Relaxed crystal structures

LaYSe3 (Pnma), relaxed in r2SCAN:
{"group": "Pnma", "cell": {"a": 7.823, "b": 4.21, "c": 16.139}, "sites": [["La", "4c", 0.1401, 0.25, 0.2001], ["Y", "4c", 0.272, 0.25, 0.957], ["Se", "4c", 0.0109, 0.25, 0.3957], ["Se", "4c", 0.153, 0.25, 0.7849], ["Se", "4c", 0.3742, 0.25, 0.5605]]}

LaYSe3 (Cmcm), relaxed in r2SCAN:
{"group": "Cmcm", "cell": {"a": 4.112, "b": 13.346, "c": 10.102}, "sites": [["La", "4c", 0, 0.7476, 0.25], ["Y", "4a", 0, 0, 0], ["Se", "4c", 0, 0.0875, 0.25], ["Se", "8f", 0, 0.3572, 0.0637]]}
